Relaxed surfaces of MnAlNi6 (Fm-3m)

Miller indices refer to the conventional cell with roughly a = 7.1 Å. A slab's termination, or an adsorbate's site, needn't be the most stable one. Unless it was free, the lattice is the bulk crystal's, which may come from another functional.

A (111) slab (3 Al, 3 Mn and 18 Ni atoms, net moment 20.1 μB), relaxed in r2SCAN with the first 8 atoms held:
24
Lattice="4.9999 0 0 -2.4999 4.33 0 0 0 24.486" pbc="T T F"
Ni 0 1.443 11.222
Al 2.5 1.443 11.222
Ni -1.25 3.608 11.222
Ni 1.25 3.608 11.222
Ni 1.25 0.722 13.264
Ni 3.75 0.722 13.264
Mn 0 2.887 13.264
Ni 2.5 2.887 13.264
Al 0 2.887 7.103
Ni 1.258 0.727 7.191
Ni 3.741 0.727 7.191
Ni 2.5 2.877 7.191
Mn 0 0 9.187
Ni -1.243 2.169 9.178
Ni 1.243 2.169 9.178
Ni 0 4.322 9.178
Al 0 0 15.27
Ni 2.5 0.014 15.313
Ni 1.262 2.158 15.313
Ni 3.738 2.158 15.313
Ni 0 1.437 17.275
Ni -1.255 3.611 17.275
Ni 1.255 3.611 17.275
Mn 2.5 1.443 17.445

A (100) slab (3 Al, 3 Mn and 18 Ni atoms, net moment 20.2 μB), relaxed in r2SCAN with the first 8 atoms held:
24
Lattice="4.9999 0 0 0 4.9999 0 0 0 23.1186" pbc="T T F"
Ni 1.25 1.25 10.675
Ni 3.75 1.25 10.675
Ni 1.25 3.75 10.675
Ni 3.75 3.75 10.675
Al 0 0 12.443
Ni 2.5 0 12.443
Ni 0 2.5 12.443
Mn 2.5 2.5 12.443
Ni 1.26 1.26 7.193
Ni 3.74 1.26 7.193
Ni 1.26 3.74 7.193
Ni 3.74 3.74 7.193
Mn 0 0 8.896
Ni 2.5 0 8.884
Ni 0 2.5 8.884
Al 2.5 2.5 8.932
Ni 1.245 1.245 14.21
Ni 3.755 1.245 14.21
Ni 1.245 3.755 14.21
Ni 3.755 3.755 14.21
Ni 2.5 0 15.87
Ni 0 2.5 15.87
Al 2.5 2.5 15.969
Mn 0 0 16.061

A (110) slab (5 Al, 5 Mn and 30 Ni atoms, net moment 33.6 μB), relaxed in r2SCAN:
40
Lattice="4.9999 0 0 0 7.0709 0 0 0 26.7797" pbc="T T F"
Ni 1.236 1.808 7.318
Ni 3.764 1.808 7.318
Mn 0 6.954 8.3
Ni 2.5 0.003 8.435
Ni 2.5 3.547 8.427
Al 0 3.643 8.386
Ni 1.231 1.755 9.641
Ni 3.769 1.755 9.641
Ni 1.263 5.303 9.627
Ni 3.737 5.303 9.627
Ni 0 3.528 10.891
Mn 2.5 3.528 10.894
Ni 0 7.066 10.87
Al 2.5 7.065 10.909
Ni 1.25 1.761 12.137
Ni 3.75 1.761 12.137
Ni 1.247 5.298 12.139
Ni 3.753 5.298 12.139
Al 0 3.526 13.39
Ni 2.5 3.528 13.39
Mn 0 7.068 13.39
Ni 2.5 7.068 13.39
Ni 1.25 1.761 14.643
Ni 3.75 1.761 14.643
Ni 1.247 5.298 14.641
Ni 3.753 5.298 14.641
Ni 0 3.528 15.889
Mn 2.5 3.528 15.886
Ni 0 7.066 15.91
Al 2.5 7.065 15.87
Ni 1.231 1.755 17.139
Ni 3.769 1.755 17.139
Ni 1.263 5.303 17.153
Ni 3.737 5.303 17.153
Ni 2.5 0.003 18.344
Ni 2.5 3.547 18.353
Al 0 3.643 18.394
Mn 0 6.954 18.48
Ni 1.236 1.808 19.462
Ni 3.764 1.808 19.462

A (331) slab (7 Al, 7 Mn and 42 Ni atoms, net moment 47.4 μB), relaxed in r2SCAN with the first 24 atoms held:
56
Lattice="4.9999 0 0 2.4999 10.897 0 0 0 26.4463" pbc="T T F"
Ni 2.5 1.147 11.195
Mn 5 1.147 11.195
Ni 3.75 6.596 11.195
Ni 6.25 6.596 11.195
Ni 1.25 3.154 12.007
Ni 3.75 3.154 12.007
Al 2.5 8.603 12.007
Ni 5 8.603 12.007
Mn 2.5 5.162 12.818
Ni 5 5.162 12.818
Ni 3.75 10.61 12.818
Ni 6.25 10.61 12.818
Al 2.5 1.721 13.629
Ni 5 1.721 13.629
Ni 3.75 7.169 13.629
Ni 6.25 7.169 13.629
Ni 1.25 3.728 14.44
Ni 3.75 3.728 14.44
Ni 2.5 9.176 14.44
Mn 5 9.176 14.44
Ni 1.25 0.287 15.251
Ni 3.75 0.287 15.251
Ni 2.5 5.735 15.251
Al 5 5.735 15.251
Ni 1.263 2 7.324
Ni 3.737 2 7.324
Mn 2.5 4.077 7.865
Ni 5 4.001 8.031
Al 2.5 0.453 8.779
Ni 5 0.558 8.8
Ni 3.757 5.992 8.839
Ni 6.243 5.992 8.839
Mn 5 8.085 9.474
Ni 1.271 2.574 9.581
Ni 3.729 2.574 9.581
Ni 2.5 8.016 9.618
Ni 2.5 4.565 10.375
Al 5 4.572 10.422
Ni 3.741 10.022 10.369
Ni 6.259 10.022 10.369
Mn 5 2.303 16.049
Ni 2.5 2.305 16.061
Ni 3.757 7.757 16.084
Ni 6.243 7.757 16.084
Ni 5 9.757 16.841
Ni 1.273 4.319 16.864
Ni 3.727 4.319 16.864
Al 2.5 9.702 16.914
Ni 1.251 0.847 17.619
Ni 3.749 0.847 17.619
Ni 5 6.293 17.648
Mn 2.5 6.445 17.743
Ni 5 2.856 18.434
Al 2.5 2.771 18.5
Ni 1.263 4.792 19.143
Ni 3.737 4.792 19.143
